Relaxed structures: I4/mcm Ta2B(001) on P63/mmc InGaO3(11-20)

2 cells of Ta2B(001) on 1 of InGaO3(11-20), with [010] along [1-100]; the film is strained by +4.2% and −0.3% in the plane and −1.5% along its normal. The learned potential PET-MAD placed the film on the substrate, for up to three pairs of terminations. DFT then relaxed up to 6 Å on each side of the interface, with the rest of the substrate held and the rest of the film rigid, and the same atoms of each slab alone.

The interface (20 B, 22 Ga, 22 In, 66 O and 40 Ta atoms), relaxed in r2SCAN+rVV10:
170
Lattice="5.753 0 0 0 12.0271 0 0 0 43.2" pbc="T T F"
O 4.141 1.071 7.139
O 3.847 4.84 7.09
O 1.613 7.084 7.138
O 1.907 10.853 7.094
O 0.245 3.335 7.197
O 5.511 9.346 7.196
In 0.028 5.654 7.295
In 5.726 11.667 7.295
Ga 4.187 2.96 7.371
Ga 1.568 8.974 7.371
In 2.872 0.064 8.714
O 0.965 1.006 8.735
In 2.881 6.08 8.713
O 4.788 7.021 8.734
O 2.98 2.9 8.839
Ga 1.085 2.981 8.826
O 2.774 8.911 8.839
Ga 4.669 8.995 8.825
O 1.109 4.961 9
O 4.646 10.973 8.999
In 5.741 0.053 10.506
O 3.823 1.057 10.509
O 0.05 2.939 10.46
Ga 3.882 3.018 10.521
O 3.876 4.973 10.455
In 0.012 6.068 10.505
O 1.93 7.071 10.509
Ga 1.872 9.032 10.521
O 5.703 8.95 10.46
O 1.877 10.986 10.455
In 2.877 0 12.142
O 0.959 1.052 12.142
Ga 0.959 3.007 12.142
O 2.877 3.007 12.142
O 0.959 4.962 12.142
In 2.877 6.014 12.142
O 4.794 7.065 12.142
O 2.877 9.02 12.142
Ga 4.794 9.02 12.142
O 4.794 10.976 12.142
In 0 0 13.803
O 3.835 1.052 13.803
O 0 3.007 13.803
Ga 3.835 3.007 13.803
O 3.835 4.962 13.803
In 0 6.014 13.803
O 1.918 7.065 13.803
O 0 9.02 13.803
Ga 1.918 9.02 13.803
O 1.918 10.976 13.803
In 2.877 0 15.464
O 0.959 1.052 15.464
Ga 0.959 3.007 15.464
O 2.877 3.007 15.464
O 0.959 4.962 15.464
In 2.877 6.014 15.464
O 4.794 7.065 15.464
O 2.877 9.02 15.464
Ga 4.794 9.02 15.464
O 4.794 10.976 15.464
In 0 0 17.125
O 3.835 1.052 17.125
O 0 3.007 17.125
Ga 3.835 3.007 17.125
O 3.835 4.962 17.125
In 0 6.014 17.125
O 1.918 7.065 17.125
O 0 9.02 17.125
Ga 1.918 9.02 17.125
O 1.918 10.976 17.125
In 2.877 0 18.785
O 0.959 1.052 18.785
Ga 0.959 3.007 18.785
O 2.877 3.007 18.785
O 0.959 4.962 18.785
In 2.877 6.014 18.785
O 4.794 7.065 18.785
O 2.877 9.02 18.785
Ga 4.794 9.02 18.785
O 4.794 10.976 18.785
In 0.009 0.018 20.415
O 5.745 2.98 20.445
In 5.745 5.996 20.425
O 1.873 7.085 20.378
Ga 1.905 9.051 20.404
O 3.836 1.05 20.456
Ga 3.831 3.004 20.46
O 3.814 4.966 20.507
O 5.742 9.021 20.461
O 1.921 10.992 20.478
O 1.055 4.895 22.024
O 2.929 8.99 21.999
O 1.006 1.011 22.102
O 2.892 2.9 22.133
Ga 0.938 2.952 22.121
In 2.843 6.183 22.052
O 4.794 7.01 22.144
Ga 4.801 9.022 22.106
O 4.784 11.036 22.066
In 2.928 0.045 22.156
O 1.653 7.165 23.458
O 5.539 3.021 23.668
In 0.085 5.778 23.684
Ga 1.993 8.987 23.67
O 5.747 9.254 23.732
In 0.185 11.823 23.712
O 2.18 10.907 23.848
Ga 3.571 3.004 23.901
O 3.301 1.135 24.392
O 3.169 6.05 24.92
Ta 5.714 3.451 25.751
Ta 5.519 9.443 25.761
Ta 1.841 1.401 25.895
Ta 1.983 7.414 25.902
Ta 2.823 10.325 25.88
Ta 4.63 0.412 25.982
Ta 2.762 4.406 26.014
Ta 4.759 6.468 26.095
B 0.867 11.377 26.988
B 0.899 5.408 27.148
B 3.782 8.431 27.147
B 3.779 2.458 27.153
Ta 2.793 0.391 28.301
Ta 5.693 1.389 28.306
Ta 1.824 3.399 28.349
Ta 4.729 4.42 28.326
Ta 1.831 9.434 28.302
Ta 4.724 10.437 28.331
Ta 2.805 6.425 28.379
Ta 5.715 7.442 28.391
B 3.76 2.405 29.435
B 0.888 5.411 29.529
B 3.762 8.438 29.495
B 0.881 11.433 29.548
Ta 4.707 0.41 30.713
Ta 1.839 1.417 30.716
Ta 5.677 3.399 30.733
Ta 2.811 4.414 30.728
Ta 4.708 6.41 30.738
Ta 1.832 7.44 30.741
Ta 5.682 9.425 30.738
Ta 2.815 10.435 30.713
B 3.76 2.411 31.904
B 0.883 5.418 31.898
B 3.76 8.425 31.904
B 0.883 11.431 31.898
Ta 2.804 0.415 33.121
Ta 5.682 1.403 33.122
Ta 1.838 3.421 33.122
Ta 4.715 4.411 33.121
Ta 2.804 6.429 33.121
Ta 5.682 7.417 33.122
Ta 1.838 9.435 33.122
Ta 4.715 10.425 33.121
B 3.761 2.411 34.322
B 0.885 5.42 34.326
B 3.761 8.424 34.322
B 0.885 11.433 34.326
Ta 4.73 0.443 35.528
Ta 1.852 1.378 35.527
Ta 5.672 3.446 35.525
Ta 2.795 4.389 35.523
Ta 4.73 6.456 35.528
Ta 1.852 7.392 35.527
Ta 5.672 9.46 35.525
Ta 2.795 10.403 35.523
B 3.761 2.413 36.138
B 0.887 5.418 36.142
B 3.761 8.427 36.138
B 0.887 11.431 36.142

The strained slab of I4/mcm Ta2B(001) alone (20 B and 40 Ta atoms), relaxed in r2SCAN+rVV10:
60
Lattice="5.753 0 0 0 12.0271 0 0 0 24" pbc="T T F"
Ta 4.719 0.366 6.903
Ta 1.846 1.424 6.902
Ta 5.694 3.371 6.902
Ta 2.82 4.426 6.902
Ta 4.719 6.38 6.903
Ta 1.847 7.438 6.902
Ta 5.693 9.384 6.902
Ta 2.821 10.439 6.902
B 3.77 2.397 8.022
B 0.894 5.403 8.019
B 3.77 8.41 8.024
B 0.894 11.416 8.019
Ta 2.805 0.41 9.264
Ta 5.681 1.377 9.264
Ta 1.859 3.416 9.264
Ta 4.736 4.383 9.264
Ta 2.805 6.423 9.264
Ta 5.682 7.39 9.264
Ta 1.859 9.43 9.264
Ta 4.736 10.397 9.264
B 3.77 2.397 10.435
B 0.894 5.403 10.438
B 3.77 8.41 10.433
B 0.894 11.417 10.437
Ta 4.719 0.383 11.662
Ta 1.843 1.404 11.662
Ta 5.697 3.389 11.662
Ta 2.822 4.41 11.662
Ta 4.719 6.396 11.662
Ta 1.843 7.418 11.662
Ta 5.697 9.403 11.662
Ta 2.822 10.424 11.662
B 3.771 2.396 12.84
B 0.893 5.402 12.834
B 3.771 8.409 12.84
B 0.893 11.416 12.834
Ta 2.814 0.4 14.057
Ta 5.693 1.388 14.058
Ta 1.848 3.406 14.058
Ta 4.725 4.396 14.057
Ta 2.814 6.413 14.057
Ta 5.693 7.401 14.058
Ta 1.848 9.419 14.058
Ta 4.725 10.409 14.057
B 3.771 2.395 15.258
B 0.895 5.404 15.262
B 3.771 8.409 15.258
B 0.895 11.418 15.262
Ta 4.74 0.427 16.464
Ta 1.862 1.363 16.463
Ta 5.682 3.431 16.461
Ta 2.806 4.374 16.459
Ta 4.74 6.441 16.464
Ta 1.862 7.376 16.463
Ta 5.682 9.445 16.461
Ta 2.806 10.387 16.459
B 3.771 2.398 17.074
B 0.898 5.402 17.078
B 3.771 8.412 17.074
B 0.898 11.416 17.078

The interface (20 B, 22 Ga, 22 In, 66 O and 40 Ta atoms), relaxed in r2SCAN+rVV10:
170
Lattice="5.753 0 0 0 12.0271 0 0 0 43.2" pbc="T T F"
O 4.141 1.071 7.117
O 3.847 4.84 7.069
O 1.613 7.084 7.117
O 1.907 10.853 7.073
O 0.245 3.335 7.176
O 5.511 9.346 7.174
In 0.028 5.654 7.274
Ga 1.568 8.974 7.349
In 5.726 11.667 7.274
Ga 4.187 2.96 7.35
In 2.872 0.064 8.693
O 0.965 1.006 8.713
In 2.881 6.08 8.692
O 4.788 7.021 8.713
O 2.98 2.9 8.818
Ga 1.085 2.981 8.805
O 2.774 8.911 8.818
Ga 4.669 8.995 8.804
O 1.109 4.961 8.978
O 4.646 10.973 8.978
O 0.05 2.939 10.439
O 3.876 4.973 10.434
O 5.703 8.95 10.438
O 1.877 10.986 10.434
In 5.741 0.053 10.484
O 3.823 1.057 10.488
Ga 3.882 3.018 10.5
In 0.012 6.068 10.484
O 1.93 7.071 10.488
Ga 1.872 9.032 10.5
In 2.877 0 12.121
O 0.959 1.052 12.121
Ga 0.959 3.007 12.121
O 2.877 3.007 12.121
O 0.959 4.962 12.121
In 2.877 6.014 12.121
O 4.794 7.065 12.121
O 2.877 9.02 12.121
Ga 4.794 9.02 12.121
O 4.794 10.976 12.121
In 0 0 13.782
O 3.835 1.052 13.782
O 0 3.007 13.782
Ga 3.835 3.007 13.782
O 3.835 4.962 13.782
In 0 6.014 13.782
O 1.918 7.065 13.782
O 0 9.02 13.782
Ga 1.918 9.02 13.782
O 1.918 10.976 13.782
In 2.877 0 15.443
O 0.959 1.052 15.443
Ga 0.959 3.007 15.443
O 2.877 3.007 15.443
O 0.959 4.962 15.443
In 2.877 6.014 15.443
O 4.794 7.065 15.443
O 2.877 9.02 15.443
Ga 4.794 9.02 15.443
O 4.794 10.976 15.443
In 0 0 17.103
O 3.835 1.052 17.103
O 0 3.007 17.103
Ga 3.835 3.007 17.103
O 3.835 4.962 17.103
In 0 6.014 17.103
O 1.918 7.065 17.103
O 0 9.02 17.103
Ga 1.918 9.02 17.103
O 1.918 10.976 17.103
In 2.877 0 18.764
O 0.959 1.052 18.764
Ga 0.959 3.007 18.764
O 2.877 3.007 18.764
O 0.959 4.962 18.764
In 2.877 6.014 18.764
O 4.794 7.065 18.764
O 2.877 9.02 18.764
Ga 4.794 9.02 18.764
O 4.794 10.976 18.764
O 0.015 2.997 20.444
Ga 3.848 2.984 20.384
O 3.853 4.935 20.368
In 5.742 6.009 20.405
Ga 1.91 9.014 20.402
O 5.752 9.069 20.418
O 1.943 10.97 20.437
In 0.012 11.988 20.414
O 3.857 1.035 20.462
O 1.913 7.062 20.491
O 2.816 3.065 21.983
O 4.645 7.084 21.957
O 1.018 0.967 22.062
Ga 0.938 3.019 22.104
O 0.911 5.016 22.133
In 2.871 5.829 22.074
Ga 4.799 9.038 22.07
O 2.858 9.129 22.084
In 2.887 12.015 22.122
O 4.78 11.001 22.153
O 0.171 8.665 23.546
Ga 3.748 3.09 23.648
O 4.024 4.916 23.57
Ga 2.013 8.643 23.629
O 5.681 2.711 23.658
In 5.631 6.242 23.676
In 5.628 0.286 23.752
O 3.594 1.169 23.852
O 2.42 6.87 24.188
O 2.685 11.023 24.576
B 2.286 3.74 25.31
B 2.301 9.809 25.282
Ta 0.383 2.764 25.776
Ta 3.194 1.745 25.905
Ta 1.397 5.728 25.943
Ta 3.315 7.784 25.934
Ta 0.251 8.821 25.909
Ta 4.214 4.745 25.956
Ta 4.247 10.815 26.025
Ta 1.275 11.79 26.09
B 2.275 3.704 27.089
B 2.277 9.747 27.063
B 5.143 0.783 27.28
B 5.157 6.788 27.287
Ta 3.209 5.739 28.344
Ta 1.358 7.816 28.326
Ta 1.326 1.772 28.363
Ta 4.179 2.789 28.359
Ta 0.372 4.738 28.352
Ta 4.176 8.795 28.392
Ta 0.371 10.741 28.415
Ta 3.199 11.745 28.372
B 5.141 0.758 29.434
B 5.165 6.765 29.387
B 2.28 3.757 29.65
B 2.276 9.767 29.688
Ta 3.228 1.76 30.759
Ta 0.352 2.755 30.757
Ta 4.205 4.766 30.758
Ta 1.329 5.762 30.759
Ta 3.228 7.774 30.759
Ta 0.352 8.769 30.757
Ta 4.205 10.78 30.758
Ta 1.329 11.776 30.759
B 2.28 3.759 31.898
B 2.28 9.773 31.898
B 5.157 0.753 32.001
B 5.157 6.767 32.001
Ta 1.323 1.779 33.163
Ta 4.189 2.749 33.159
Ta 0.37 4.775 33.159
Ta 3.237 5.745 33.162
Ta 1.323 7.792 33.163
Ta 4.189 8.763 33.159
Ta 0.37 10.789 33.159
Ta 3.237 11.759 33.162
B 5.159 0.754 34.32
B 5.159 6.768 34.32
B 2.278 3.761 34.377
B 2.278 9.775 34.377
Ta 3.239 1.786 35.538
Ta 0.375 2.757 35.535
Ta 4.189 4.76 35.531
Ta 1.321 5.744 35.536
Ta 3.239 7.799 35.538
Ta 0.375 8.771 35.535
Ta 4.189 10.773 35.531
Ta 1.321 11.758 35.536
B 2.28 3.762 36.166
B 2.28 9.776 36.166

The strained slab of I4/mcm Ta2B(001) alone (20 B and 40 Ta atoms), relaxed in r2SCAN+rVV10:
60
Lattice="5.753 0 0 0 12.0271 0 0 0 24" pbc="T T F"
B 2.251 3.73 6.572
B 2.251 9.743 6.572
Ta 3.209 1.738 7.228
Ta 0.34 2.72 7.221
Ta 4.161 4.741 7.22
Ta 1.293 5.721 7.227
Ta 3.209 7.751 7.228
Ta 0.34 8.734 7.221
Ta 4.161 10.754 7.22
Ta 1.293 11.734 7.227
B 2.252 3.73 8.368
B 2.252 9.743 8.368
B 5.128 0.723 8.515
B 5.128 6.737 8.515
Ta 1.315 1.752 9.605
Ta 4.151 2.742 9.614
Ta 0.351 4.718 9.614
Ta 3.188 5.708 9.605
Ta 1.315 7.765 9.605
Ta 4.151 8.756 9.614
Ta 0.351 10.731 9.614
Ta 3.188 11.722 9.605
B 5.127 0.723 10.666
B 5.127 6.737 10.666
B 2.251 3.73 10.884
B 2.251 9.743 10.884
Ta 3.2 1.729 12.004
Ta 0.324 2.724 12.002
Ta 4.177 4.736 12.003
Ta 1.301 5.731 12.004
Ta 3.2 7.743 12.004
Ta 0.324 8.738 12.002
Ta 4.177 10.749 12.003
Ta 1.301 11.745 12.004
B 2.252 3.729 13.143
B 2.252 9.742 13.143
B 5.128 0.722 13.246
B 5.128 6.736 13.246
Ta 1.295 1.748 14.408
Ta 4.16 2.719 14.404
Ta 0.342 4.744 14.404
Ta 3.209 5.715 14.407
Ta 1.295 7.762 14.408
Ta 4.16 8.732 14.404
Ta 0.342 10.758 14.404
Ta 3.209 11.728 14.407
B 5.131 0.724 15.565
B 2.25 3.73 15.622
B 5.131 6.737 15.565
B 2.25 9.744 15.622
Ta 3.211 1.755 16.783
Ta 0.347 2.727 16.78
Ta 4.16 4.729 16.776
Ta 1.292 5.713 16.781
Ta 3.211 7.769 16.783
Ta 0.347 8.74 16.78
Ta 4.16 10.742 16.776
Ta 1.292 11.727 16.781
B 2.252 3.731 17.411
B 2.252 9.745 17.411

The interface (20 B, 22 Ga, 22 In, 66 O and 40 Ta atoms), relaxed in r2SCAN+rVV10:
170
Lattice="5.753 0 0 0 12.0271 0 0 0 43.2" pbc="T T F"
O 4.141 1.071 7.341
O 3.847 4.84 7.292
O 1.613 7.084 7.341
O 1.907 10.853 7.296
O 0.245 3.335 7.399
O 5.511 9.346 7.398
In 0.028 5.654 7.497
In 5.726 11.667 7.497
Ga 4.187 2.96 7.573
Ga 1.568 8.974 7.573
In 2.872 0.064 8.916
O 0.965 1.006 8.937
In 2.881 6.08 8.915
O 4.788 7.021 8.936
O 2.98 2.9 9.041
Ga 1.085 2.981 9.028
O 2.774 8.911 9.041
Ga 4.669 8.995 9.027
O 1.109 4.961 9.202
O 4.646 10.973 9.201
In 5.741 0.053 10.708
O 3.823 1.057 10.712
O 0.05 2.939 10.662
Ga 3.882 3.018 10.723
O 3.876 4.973 10.657
In 0.012 6.068 10.707
O 1.93 7.071 10.711
Ga 1.872 9.032 10.723
O 5.703 8.95 10.662
O 1.877 10.986 10.657
In 2.877 0 12.345
O 0.959 1.052 12.345
Ga 0.959 3.007 12.345
O 2.877 3.007 12.345
O 0.959 4.962 12.345
In 2.877 6.014 12.345
O 4.794 7.065 12.345
O 2.877 9.02 12.345
Ga 4.794 9.02 12.345
O 4.794 10.976 12.345
In 0 0 14.005
O 3.835 1.052 14.005
O 0 3.007 14.005
Ga 3.835 3.007 14.005
O 3.835 4.962 14.005
In 0 6.014 14.005
O 1.918 7.065 14.005
O 0 9.02 14.005
Ga 1.918 9.02 14.005
O 1.918 10.976 14.005
In 2.877 0 15.666
O 0.959 1.052 15.666
Ga 0.959 3.007 15.666
O 2.877 3.007 15.666
O 0.959 4.962 15.666
In 2.877 6.014 15.666
O 4.794 7.065 15.666
O 2.877 9.02 15.666
Ga 4.794 9.02 15.666
O 4.794 10.976 15.666
In 0 0 17.327
O 3.835 1.052 17.327
O 0 3.007 17.327
Ga 3.835 3.007 17.327
O 3.835 4.962 17.327
In 0 6.014 17.327
O 1.918 7.065 17.327
O 0 9.02 17.327
Ga 1.918 9.02 17.327
O 1.918 10.976 17.327
In 2.877 0 18.988
O 0.959 1.052 18.988
Ga 0.959 3.007 18.988
O 2.877 3.007 18.988
O 0.959 4.962 18.988
In 2.877 6.014 18.988
O 4.794 7.065 18.988
O 2.877 9.02 18.988
Ga 4.794 9.02 18.988
O 4.794 10.976 18.988
In 0.002 0.071 20.619
O 5.747 2.97 20.638
In 5.745 6.028 20.618
O 1.893 7.08 20.573
Ga 1.903 9.03 20.614
O 3.811 1.073 20.656
Ga 3.823 3.042 20.672
O 3.828 4.992 20.711
O 5.743 8.901 20.665
O 1.895 10.97 20.668
O 4.798 10.913 22.118
O 1.11 4.971 22.16
O 2.926 8.867 22.224
Ga 0.941 3.003 22.305
In 2.808 6.249 22.318
Ga 4.817 8.975 22.343
In 2.931 11.99 22.318
O 0.99 1.039 22.369
O 2.866 2.994 22.357
O 4.79 6.952 22.433
O 5.455 3.456 23.683
In 0.018 5.691 23.841
In 0.123 11.673 23.797
O 4.077 0.807 23.924
Ga 3.81 2.637 23.933
O 1.618 7.147 23.855
Ga 1.971 8.991 23.911
O 5.74 9.311 23.976
O 2.16 10.863 23.956
O 3.42 5.457 24.922
B 3.309 8.611 25.694
B 3.199 2.581 25.861
B 0.427 5.535 25.985
B 0.422 11.65 25.978
Ta 5.238 9.571 26.182
Ta 4.223 0.605 26.309
Ta 1.409 7.535 26.298
Ta 2.369 10.632 26.288
Ta 5.213 3.56 26.424
Ta 2.349 4.57 26.371
Ta 4.263 6.621 26.358
Ta 1.329 1.585 26.519
B 3.301 8.639 27.473
B 3.273 2.604 27.61
B 0.408 5.62 27.724
B 0.388 11.602 27.71
Ta 2.354 0.592 28.816
Ta 5.176 1.61 28.823
Ta 1.361 3.589 28.838
Ta 4.206 4.594 28.807
Ta 2.368 6.654 28.786
Ta 5.195 7.655 28.8
Ta 1.402 9.58 28.769
Ta 4.22 10.582 28.78
B 0.41 5.623 29.933
B 0.406 11.601 29.928
B 3.28 2.597 30.078
B 3.288 8.616 30.105
Ta 4.233 0.597 31.197
Ta 1.357 1.592 31.195
Ta 5.21 3.603 31.196
Ta 2.334 4.599 31.196
Ta 4.233 6.611 31.197
Ta 1.357 7.606 31.195
Ta 5.21 9.617 31.196
Ta 2.334 10.613 31.196
B 3.285 2.596 32.386
B 0.408 5.603 32.392
B 3.285 8.61 32.386
B 0.408 11.617 32.392
Ta 2.313 0.62 33.602
Ta 5.188 1.573 33.601
Ta 1.38 3.624 33.602
Ta 4.255 4.577 33.6
Ta 2.313 6.634 33.602
Ta 5.188 7.586 33.601
Ta 1.38 9.638 33.602
Ta 4.255 10.591 33.6
B 3.285 2.597 34.822
B 0.41 5.603 34.807
B 3.285 8.611 34.822
B 0.41 11.617 34.807
Ta 4.257 0.564 35.938
Ta 1.369 1.612 35.938
Ta 5.2 3.586 35.934
Ta 2.314 4.632 35.939
Ta 4.257 6.577 35.938
Ta 1.369 7.625 35.938
Ta 5.2 9.6 35.934
Ta 2.314 10.645 35.939

The strained slab of I4/mcm Ta2B(001) alone (20 B and 40 Ta atoms), relaxed in r2SCAN+rVV10:
60
Lattice="5.753 0 0 0 12.0271 0 0 0 24" pbc="T T F"
B 3.332 2.574 6.925
B 0.456 5.581 6.926
B 3.332 8.588 6.926
B 0.456 11.594 6.926
Ta 4.289 0.585 7.553
Ta 1.412 1.556 7.553
Ta 5.252 3.592 7.553
Ta 2.375 4.563 7.553
Ta 4.289 6.599 7.553
Ta 1.412 7.569 7.553
Ta 5.252 9.606 7.553
Ta 2.375 10.577 7.553
B 3.332 2.574 8.764
B 0.455 5.581 8.767
B 3.332 8.588 8.764
B 0.455 11.595 8.767
Ta 2.381 0.571 9.947
Ta 5.256 1.572 9.947
Ta 1.409 3.576 9.947
Ta 4.284 4.577 9.947
Ta 2.381 6.584 9.947
Ta 5.256 7.585 9.947
Ta 1.408 9.59 9.947
Ta 4.284 10.591 9.947
B 0.455 5.581 11.147
B 0.455 11.594 11.147
B 3.332 2.574 11.155
B 3.332 8.588 11.154
Ta 4.281 0.573 12.34
Ta 1.406 1.568 12.338
Ta 5.258 3.579 12.339
Ta 2.383 4.575 12.34
Ta 4.281 6.587 12.34
Ta 1.406 7.582 12.338
Ta 5.258 9.593 12.339
Ta 2.383 10.589 12.34
B 3.333 2.572 13.53
B 0.456 5.579 13.535
B 3.333 8.586 13.53
B 0.456 11.593 13.535
Ta 2.361 0.596 14.745
Ta 5.237 1.549 14.744
Ta 1.428 3.6 14.745
Ta 4.303 4.553 14.743
Ta 2.361 6.61 14.745
Ta 5.237 7.562 14.744
Ta 1.428 9.614 14.745
Ta 4.303 10.567 14.743
B 0.458 5.579 15.95
B 0.458 11.592 15.95
B 3.333 2.573 15.965
B 3.333 8.587 15.965
Ta 4.305 0.539 17.082
Ta 1.417 1.588 17.081
Ta 5.248 3.562 17.077
Ta 2.362 4.608 17.082
Ta 4.305 6.553 17.082
Ta 1.417 7.601 17.081
Ta 5.248 9.576 17.077
Ta 2.362 10.621 17.082
